Relaxed structures: LaAl0.5In0.5O3/Sr0.5Pb0.5TiO3 on LaAl0.5In0.5O3(001)

Each layer is strained to the substrate's lattice, and an alloy is one ordered cell. In a superlattice, the layers' middles were held while the interfaces relaxed.

Bulk LaAl0.5In0.5O3, strained in its (001) plane, started from a⁻a⁻c⁻ tilts (LaAl0.5In0.5O3), relaxed in r2SCAN:
{"group": "P-1", "cell": {"a": 5.561, "b": 5.575, "c": 5.601, "alpha": 60.68, "beta": 60.6, "gamma": 60.39}, "sites": [["Al", "1h", 0.5, 0.5, 0.5], ["In", "1a", 0, 0, 0], ["La", "2i", 0.2417, 0.2502, 0.2617], ["O", "2i", 0.2092, 0.3192, 0.6916], ["O", "2i", 0.2251, 0.7952, 0.6762], ["O", "2i", 0.3541, 0.7317, 0.1756]]}

A superlattice of the two layers (5 Al, 6 In, 11 La, 72 O, 6 Pb, 7 Sr and 13 Ti atoms), relaxed in r2SCAN:
120
Lattice="5.601 0 0 0 5.601 0 -0.1807 0 47.154" pbc="T T T"
In 0.007 5.518 0.029
O 3.922 1.235 0.371
O 4.331 3.904 0.422
La 5.543 2.57 2.049
O 2.34 2.868 1.961
La 2.818 5.408 2.028
O 0.432 0.086 2.153
O 4.066 1.121 3.667
O 4.457 4.059 3.652
In 2.776 2.792 4.038
Al 5.565 5.583 4.008
O 1.081 1.515 4.37
O 1.476 4.464 4.355
O 5.085 5.484 5.863
La 2.708 0.173 5.99
La -0.001 2.976 5.974
O 3.223 2.688 6.111
O 1.228 1.674 7.6
O 1.626 4.33 7.584
In 5.535 0 7.951
Al 2.735 2.8 7.951
O 3.844 1.271 8.317
O 4.242 3.927 8.301
O 2.252 2.909 9.82
La 5.472 2.62 9.946
La 2.766 5.421 9.931
O 0.384 0.109 10.056
O 3.995 1.126 11.576
O 4.394 4.072 11.56
Al 5.502 0 11.926
In 2.702 2.8 11.926
O 1.01 1.529 12.292
O 1.409 4.475 12.276
O 5.02 5.492 13.795
La 2.638 0.18 13.921
La 5.533 2.981 13.906
O 3.152 2.692 14.032
O 1.154 1.676 15.546
O 1.562 4.332 15.535
In 5.463 0 15.899
Al 2.668 2.796 15.898
O 3.766 1.261 16.271
O 4.176 3.921 16.261
O 2.189 2.898 17.755
La 5.401 2.622 17.915
La 2.69 5.411 17.895
O 0.297 0.099 17.997
O 3.925 1.106 19.563
O 4.31 4.062 19.591
In 2.603 2.767 19.846
Al 5.455 5.593 19.871
O 0.894 1.543 20.196
O 1.289 4.418 20.166
Sr 2.59 0.114 21.826
La 5.444 2.98 21.804
O 2.996 2.756 21.941
O 5.121 5.513 21.861
O 1.142 1.431 23.566
O 1.26 4.195 23.586
Ti 5.375 0.147 23.742
Ti 2.633 2.91 23.81
O 3.965 1.313 23.949
O 4.046 4.142 23.977
O 2.44 2.759 25.747
O 0.027 5.506 25.745
Sr 2.61 0.09 25.766
Pb 5.416 3.028 25.782
O 4.015 1.341 27.6
O 3.987 4.178 27.561
Ti 5.433 0.146 27.68
Ti 2.617 2.896 27.698
O 1.261 1.319 27.812
O 1.229 4.15 27.812
O 2.765 2.796 29.646
O 5.275 5.515 29.64
Sr 2.635 0.052 29.656
Pb 5.432 2.945 29.664
O 1.235 1.385 31.491
O 1.236 4.217 31.497
Ti 5.42 0 31.591
Ti 2.62 2.8 31.591
O 4.004 1.384 31.685
O 4.005 4.216 31.691
O -0.042 0.004 33.536
Sr 2.612 0.001 33.536
O 2.489 2.796 33.536
Pb 5.399 2.801 33.536
O 4.004 1.384 35.388
O 4.005 4.216 35.382
Ti 5.42 0 35.482
Ti 2.62 2.8 35.482
O 1.235 1.385 35.582
O 1.236 4.217 35.576
O 2.75 2.805 37.427
Pb 5.442 2.8 37.427
Sr 2.628 5.6 37.427
O 5.282 5.597 37.427
O 1.249 4.29 39.248
O 1.207 1.461 39.253
Ti 2.619 2.719 39.366
O 4.012 4.252 39.448
Ti 5.419 5.483 39.354
O 3.967 1.411 39.47
O -0.02 0.11 41.289
Pb 5.43 2.589 41.279
O 2.445 2.872 41.29
Sr 2.602 5.524 41.279
O 3.967 1.448 43.04
O 3.977 4.277 43.12
Ti 2.637 2.731 43.223
Ti 5.406 5.463 43.227
O 1.217 1.48 43.344
O 1.24 4.302 43.359
Sr 2.622 0.013 45.11
O 5.159 0.187 45.093
Pb -0.167 2.624 45.124
O 2.844 2.752 45.202
O 1.03 1.689 47.013
O 1.6 4.419 47.001
Ti 2.572 2.779 47.14
